Relaxed structures: Pm-3m LaMg(111) on R-3 La4Ti3O12(0001)

1 cell of LaMg(111) on 1 of La4Ti3O12(0001), with [01-1] along [1-210]; the film is strained by −1.0% and −1.0% in the plane and +0.5% along its normal. The learned potential PET-MAD placed the film on the substrate, for up to three pairs of terminations. DFT then relaxed up to 6 Å on each side of the interface, with the rest of the substrate held and the rest of the film rigid, and the same atoms of each slab alone.

The interface (18 La, 6 Mg, 36 O and 9 Ti atoms), relaxed in r2SCAN+rVV10:
69
Lattice="5.5496 0 0 -2.7748 4.8061 0 0 0 51.2" pbc="T T F"
O 3.93 0.423 6.826
O 1.173 1.196 6.828
La 0 3.211 6.797
O 3.224 3.193 6.827
Ti 2.774 1.603 7.607
La 5.548 0.001 8.735
O -1.185 2.112 8.947
O 1.534 2.727 8.94
O -0.358 4.768 8.938
Ti 0 3.204 10.078
O 0.339 1.615 11.132
O -1.54 3.713 11.135
O 1.22 4.294 11.124
La 2.775 1.602 11.231
Ti 0 0 12.414
O 1.602 0.502 13.23
O 4.314 1.136 13.23
O 2.409 3.168 13.23
La 0 3.204 13.532
La 2.775 1.602 15.23
O 0.366 1.638 15.533
O -1.539 3.67 15.533
O 1.173 4.304 15.533
Ti 0 0 16.348
La 0 3.204 17.532
O 1.549 0.525 17.649
O 4.321 1.079 17.649
O 2.454 3.202 17.649
Ti 2.775 1.602 18.728
O 3.095 0.002 19.808
O 1.229 2.125 19.808
O 4.001 2.679 19.808
La 0 0 19.925
Ti 0 3.204 21.108
O -0.366 1.566 21.924
O 1.602 3.706 21.924
O -1.235 4.34 21.924
La 2.775 1.602 22.226
La 0 0 23.924
O 3.141 0.036 24.227
O 1.236 2.068 24.227
O 3.948 2.702 24.227
Ti 0 3.204 25.042
La 2.776 1.603 26.164
O -0.316 1.631 26.372
O 1.525 3.719 26.367
O -1.205 4.266 26.373
Ti 0.002 0 27.407
La 0.002 3.205 28.527
O 4.014 0.528 28.567
O 1.225 1.065 28.571
O 3.084 3.211 28.567
Ti 2.777 1.604 29.699
La 0.004 0.001 30.693
O 2.477 0.025 30.807
O 4.299 2.13 30.803
O 1.565 2.652 30.81
Mg 0.001 3.205 31.999
La 2.778 1.602 32.931
Mg -2.757 4.797 34.229
La 0.004 3.2 35.468
Mg 2.773 1.602 36.488
La -2.768 4.804 37.705
Mg 0.007 3.202 38.855
La 2.783 1.598 39.942
Mg -2.764 4.802 41.183
La 0.013 3.197 42.33
Mg 2.792 1.592 43.31
La -2.754 4.794 44.459

The strained slab of Pm-3m LaMg(111) alone (6 La and 6 Mg atoms), relaxed in r2SCAN+rVV10:
12
Lattice="5.5496 0 0 -2.7748 4.8061 0 0 0 25.6" pbc="T T F"
Mg 0.021 3.204 6.669
La 2.798 1.6 7.657
Mg 0.019 0 8.524
La 0.014 3.207 9.898
Mg 2.787 1.606 10.992
La 0.011 0.006 12.13
Mg 0.011 3.21 13.28
La 2.786 1.606 14.368
Mg 0.015 0.003 15.608
La 0.017 3.205 16.755
Mg 2.796 1.6 17.735
La -2.75 4.802 18.884

The interface (18 La, 6 Mg, 36 O and 9 Ti atoms), relaxed in r2SCAN+rVV10:
69
Lattice="5.5496 0 0 -2.7748 4.8061 0 0 0 51.84" pbc="T T F"
O 3.93 0.423 6.784
O 1.173 1.196 6.785
La 0 3.211 6.754
O 3.224 3.193 6.785
Ti 2.774 1.603 7.564
La 5.548 0.001 8.692
O -1.185 2.112 8.904
O 1.534 2.727 8.898
O -0.358 4.768 8.895
Ti 0 3.204 10.036
O 0.339 1.615 11.089
O -1.54 3.713 11.092
O 1.22 4.294 11.082
La 2.775 1.602 11.188
Ti 0 0 12.372
O 1.602 0.502 13.188
O 4.314 1.136 13.188
O 2.409 3.168 13.188
La 0 3.204 13.49
La 2.775 1.602 15.188
O 0.366 1.638 15.49
O -1.539 3.67 15.49
O 1.173 4.304 15.49
Ti 0 0 16.306
La 0 3.204 17.489
O 1.549 0.525 17.606
O 4.321 1.079 17.606
O 2.454 3.202 17.606
Ti 2.775 1.602 18.686
O 3.095 0.002 19.765
O 1.229 2.125 19.765
O 4.001 2.679 19.765
La 0 0 19.883
Ti 0 3.204 21.066
O -0.366 1.566 21.882
O 1.602 3.706 21.882
O -1.235 4.34 21.882
La 2.775 1.602 22.184
La 0 0 23.882
O 3.141 0.036 24.184
O 1.236 2.068 24.184
O 3.948 2.702 24.184
Ti 0 3.204 25
La 2.775 1.601 26.147
O -0.317 1.614 26.314
O 1.532 3.72 26.318
O -1.213 4.269 26.319
Ti -2.773 4.805 27.346
O 4.014 0.523 28.513
O 1.227 1.071 28.511
La 0.003 3.203 28.535
O 3.094 3.212 28.516
Ti 2.776 1.601 29.75
La -2.771 4.804 30.565
O -1.195 2.108 30.685
O 1.543 2.711 30.679
O -0.346 4.784 30.683
La 0.004 3.201 32.47
Mg 5.539 0.002 34.177
La 2.759 1.604 35.212
Mg -0.016 3.205 36.19
La 5.521 0.006 37.499
Mg 2.748 1.608 38.596
La -0.027 3.21 39.745
Mg 5.524 0.003 40.839
La 2.745 1.603 41.985
Mg -0.029 3.195 43.343
La 2.747 4.796 44.219
Mg 2.749 1.593 45.145

The strained slab of Pm-3m LaMg(111) alone (6 La and 6 Mg atoms), relaxed in r2SCAN+rVV10:
12
Lattice="5.5496 0 0 -2.7748 4.8061 0 0 0 25.6" pbc="T T F"
La -0.004 3.203 6.711
Mg 5.543 0.001 7.785
La 2.771 1.599 8.9
Mg -0.003 3.199 10.054
La 2.765 4.803 11.159
Mg 2.77 1.595 12.333
La -0.005 3.197 13.483
Mg 2.771 4.796 14.576
La 2.767 1.59 15.722
Mg -0.007 3.182 17.081
La 2.768 4.782 17.956
Mg 2.771 1.58 18.882
